Relaxed structures from a DFT study of Al(CH3)Cp adsorbed on Al/Rh-terminated RhAl(110)

They can include metastable forms and reference structures, such as a clean host or a free molecule. Learned potentials proposed many of the starting structures, and made any amorphous part.

A slab (Al33C6H8Rh32), relaxed in rev-vdW-DF2 with the first 32 atoms held:
79
Lattice="10.3569 0 0 -3.4523 9.7646 0 0 0 25" pbc="T T F"
Rh 0.863 1.221 6
Al 3.452 1.221 6
Rh 6.042 1.221 6
Al 8.631 1.221 6
Al 0 3.662 6
Rh 2.589 3.662 6
Al 5.178 3.662 6
Rh 7.768 3.662 6
Rh -0.863 6.103 6
Al 1.726 6.103 6
Rh 4.315 6.103 6
Al 6.905 6.103 6
Al -1.726 8.544 6
Rh 0.863 8.544 6
Al 3.452 8.544 6
Rh 6.042 8.544 6
Al 0 0 8.114
Rh 2.589 0 8.114
Al 5.178 0 8.114
Rh 7.768 0 8.114
Rh -0.863 2.441 8.114
Al 1.726 2.441 8.114
Rh 4.315 2.441 8.114
Al 6.905 2.441 8.114
Al -1.726 4.882 8.114
Rh 0.863 4.882 8.114
Al 3.452 4.882 8.114
Rh 6.042 4.882 8.114
Rh -2.589 7.324 8.114
Al 0 7.324 8.114
Rh 2.589 7.324 8.114
Al 5.179 7.324 8.114
Rh 0.838 1.231 10.204
Al 3.463 1.213 10.245
Rh 6.047 1.221 10.179
Rh 2.572 3.682 10.204
Al 5.175 3.653 10.224
Rh 7.791 3.651 10.219
Rh -0.845 6.084 10.219
Rh 4.312 6.102 10.178
Al 6.898 6.107 10.248
Rh 0.865 8.539 10.179
Al 3.449 8.547 10.248
Rh 6.042 8.548 10.178
Al -1.719 8.551 10.224
Al 8.627 1.215 10.267
Al 0.004 3.659 10.275
Al 1.73 6.109 10.267
Rh 4.337 2.458 12.243
Rh -0.872 9.739 12.243
Rh 7.754 0.002 12.259
Al 1.804 2.386 12.333
Rh 6.032 4.903 12.274
Rh 2.582 7.336 12.259
Rh 7.746 7.326 12.273
Al 5.169 0.007 12.432
Rh -0.82 2.447 12.396
Al 6.896 2.465 12.411
Rh 0.872 4.84 12.396
Al -1.726 4.882 12.43
Al 3.491 4.906 12.432
Al -0.025 7.324 12.411
Al 5.152 7.342 12.409
Al 6.895 9.721 12.432
Al 7.149 5.931 14.283
C 0.067 2.708 14.463
C 9.057 3.127 14.499
C 0.921 3.918 14.463
C 0.07 5.066 14.499
C -1.366 4.627 14.644
H 0.421 1.758 14.864
H 8.276 2.497 14.927
H 1.935 3.902 14.865
H 0.402 6.013 14.927
H 8.627 4.884 15.66
C 6.551 6.362 16.107
H 5.648 6.991 16.07
H 6.303 5.454 16.681
H 7.323 6.916 16.666

A slab (Al33C6H8Rh32), relaxed in rev-vdW-DF2 with the first 32 atoms held:
79
Lattice="10.3569 0 0 -3.4523 9.7646 0 0 0 25" pbc="T T F"
Rh 0.863 1.221 6
Al 3.452 1.221 6
Rh 6.042 1.221 6
Al 8.631 1.221 6
Al 0 3.662 6
Rh 2.589 3.662 6
Al 5.178 3.662 6
Rh 7.768 3.662 6
Rh -0.863 6.103 6
Al 1.726 6.103 6
Rh 4.315 6.103 6
Al 6.905 6.103 6
Al -1.726 8.544 6
Rh 0.863 8.544 6
Al 3.452 8.544 6
Rh 6.042 8.544 6
Al 0 0 8.114
Rh 2.589 0 8.114
Al 5.178 0 8.114
Rh 7.768 0 8.114
Rh -0.863 2.441 8.114
Al 1.726 2.441 8.114
Rh 4.315 2.441 8.114
Al 6.905 2.441 8.114
Al -1.726 4.882 8.114
Rh 0.863 4.882 8.114
Al 3.452 4.882 8.114
Rh 6.042 4.882 8.114
Rh -2.589 7.324 8.114
Al 0 7.324 8.114
Rh 2.589 7.324 8.114
Al 5.179 7.324 8.114
Rh 0.874 1.21 10.204
Rh 6.046 1.219 10.185
Al 8.625 1.208 10.237
Rh 2.587 3.666 10.196
Al 5.186 3.668 10.25
Rh 7.778 3.65 10.185
Rh -0.853 6.1 10.188
Al 1.732 6.109 10.249
Rh 4.309 6.106 10.184
Al 6.895 6.099 10.243
Rh 6.041 8.549 10.191
Rh 0.838 8.557 10.2
Al 3.458 1.227 10.253
Al 0.006 3.666 10.251
Al -1.734 8.542 10.262
Al 3.453 8.538 10.251
Rh 4.354 2.448 12.247
Rh 7.748 7.315 12.241
Rh 7.784 0.006 12.259
Rh -0.838 2.45 12.283
Rh 0.847 4.848 12.324
Rh 6.027 4.887 12.255
Rh 2.575 7.314 12.257
Rh -0.846 9.76 12.337
Al 1.766 2.438 12.381
Al 8.583 4.896 12.381
Al 0.002 7.273 12.419
Al 5.163 7.313 12.439
Al 1.771 9.757 12.369
Al -0.006 0.025 12.484
Al 6.943 2.464 12.487
Al 3.443 4.893 12.467
Al -0.012 3.568 14.332
C 2.493 0.139 14.634
H -0.157 9.167 14.721
H 3.711 2.018 14.833
C 2.732 1.537 14.873
H -2.757 8.642 15.149
C -2.305 9.633 15.102
C 1.565 2.1 15.449
C 0.604 1.043 15.61
H 8.648 4.822 15.782
H -0.391 1.145 16.041
H 1.586 3.041 16.006
C -0.79 4.256 16.006
H -0.091 4.95 16.503
H -1.051 3.466 16.728

A slab (Al33C6H8Rh32), relaxed in rev-vdW-DF2 with the first 32 atoms held:
79
Lattice="10.3569 0 0 -3.4523 9.7646 0 0 0 25" pbc="T T F"
Rh 0.863 1.221 6
Al 3.452 1.221 6
Rh 6.042 1.221 6
Al 8.631 1.221 6
Al 0 3.662 6
Rh 2.589 3.662 6
Al 5.178 3.662 6
Rh 7.768 3.662 6
Rh -0.863 6.103 6
Al 1.726 6.103 6
Rh 4.315 6.103 6
Al 6.905 6.103 6
Al -1.726 8.544 6
Rh 0.863 8.544 6
Al 3.452 8.544 6
Rh 6.042 8.544 6
Al 0 0 8.114
Rh 2.589 0 8.114
Al 5.178 0 8.114
Rh 7.768 0 8.114
Rh -0.863 2.441 8.114
Al 1.726 2.441 8.114
Rh 4.315 2.441 8.114
Al 6.905 2.441 8.114
Al -1.726 4.882 8.114
Rh 0.863 4.882 8.114
Al 3.452 4.882 8.114
Rh 6.042 4.882 8.114
Rh -2.589 7.324 8.114
Al 0 7.324 8.114
Rh 2.589 7.324 8.114
Al 5.179 7.324 8.114
Rh 0.841 1.24 10.2
Al 3.448 1.213 10.249
Rh 6.037 1.221 10.195
Rh 2.595 3.653 10.188
Rh 7.781 3.656 10.204
Rh -0.868 6.102 10.191
Al 1.726 6.114 10.242
Rh 4.329 6.097 10.185
Al 6.914 6.112 10.237
Rh 0.858 8.549 10.184
Al 3.449 8.535 10.249
Rh 6.045 8.541 10.185
Al 8.626 1.213 10.253
Al -0.001 3.67 10.262
Al 5.176 3.654 10.251
Al -1.721 8.546 10.251
Rh 0.864 4.904 12.241
Rh 4.321 9.726 12.247
Rh 2.593 0.016 12.257
Rh -0.853 2.427 12.338
Rh 4.342 2.468 12.323
Rh 6.04 4.855 12.283
Rh 2.58 7.336 12.255
Rh 7.767 7.306 12.259
Al 6.92 2.404 12.38
Al 1.774 2.457 12.419
Al 3.423 4.923 12.381
Al 0.004 7.341 12.439
Al -3.431 9.726 12.37
Al 5.165 0.005 12.467
Al 8.604 4.88 12.485
Al 5.169 7.279 12.486
Al 5.26 3.703 14.332
C 9.324 2.499 14.638
H -0.067 1.993 14.719
H 7.968 0.718 14.839
C 8.09 1.802 14.879
C -1.232 3.857 15.104
H -0.452 4.617 15.149
C 7.166 2.71 15.455
C 7.837 3.973 15.613
H 3.504 4.883 15.774
H 6.287 2.374 16.012
C 4.343 4.206 16.003
H 7.405 4.875 16.044
H 3.92 3.315 16.495
H 4.997 4.715 16.729

A slab (Al33C6H8Rh32), relaxed in rev-vdW-DF2 with the first 32 atoms held:
79
Lattice="10.3569 0 0 -3.4523 9.7646 0 0 0 25" pbc="T T F"
Rh 0.863 1.221 6
Al 3.452 1.221 6
Rh 6.042 1.221 6
Al 8.631 1.221 6
Al 0 3.662 6
Rh 2.589 3.662 6
Al 5.178 3.662 6
Rh 7.768 3.662 6
Rh -0.863 6.103 6
Al 1.726 6.103 6
Rh 4.315 6.103 6
Al 6.905 6.103 6
Al -1.726 8.544 6
Rh 0.863 8.544 6
Al 3.452 8.544 6
Rh 6.042 8.544 6
Al 0 0 8.114
Rh 2.589 0 8.114
Al 5.178 0 8.114
Rh 7.768 0 8.114
Rh -0.863 2.441 8.114
Al 1.726 2.441 8.114
Rh 4.315 2.441 8.114
Al 6.905 2.441 8.114
Al -1.726 4.882 8.114
Rh 0.863 4.882 8.114
Al 3.452 4.882 8.114
Rh 6.042 4.882 8.114
Rh -2.589 7.324 8.114
Al 0 7.324 8.114
Rh 2.589 7.324 8.114
Al 5.179 7.324 8.114
Rh 0.868 1.22 10.196
Al 3.456 1.228 10.249
Rh 6.063 1.201 10.2
Al 0.004 3.671 10.25
Rh 2.594 3.657 10.184
Rh 7.765 3.665 10.185
Rh -0.877 6.109 10.185
Al 1.726 6.092 10.243
Rh 4.32 6.104 10.191
Al 6.894 6.094 10.237
Rh 0.857 8.553 10.188
Rh 6.028 8.55 10.204
Al 8.635 1.228 10.253
Al 5.173 3.66 10.251
Al 3.453 8.536 10.262
Al -1.724 8.551 10.251
Rh -0.87 2.479 12.247
Rh 2.588 7.302 12.241
Rh 7.758 0.015 12.337
Rh 4.311 2.425 12.257
Rh 0.872 4.87 12.255
Rh 6.042 4.9 12.259
Rh -2.589 7.35 12.283
Rh -0.89 9.738 12.324
Al 10.341 0.037 12.381
Al 6.882 2.481 12.368
Al 3.448 4.865 12.439
Al 0.029 7.282 12.381
Al 1.678 9.749 12.419
Al 1.739 2.436 12.466
Al -1.717 4.926 12.487
Al 5.204 7.326 12.484
Al -1.81 8.501 14.332
C 4.482 9.724 14.635
H 6.971 0.47 14.721
H 9.298 1.736 14.829
C 9.172 0.651 14.87
C 4.676 8.366 15.106
H 3.893 7.61 15.154
C 6.641 9.506 15.448
C 5.965 8.247 15.613
H -0.067 7.309 15.78
H 0.617 0.076 16.002
H 6.393 7.345 16.046
C -0.903 7.99 16.006
H -0.478 8.878 16.503
H -1.564 7.483 16.727
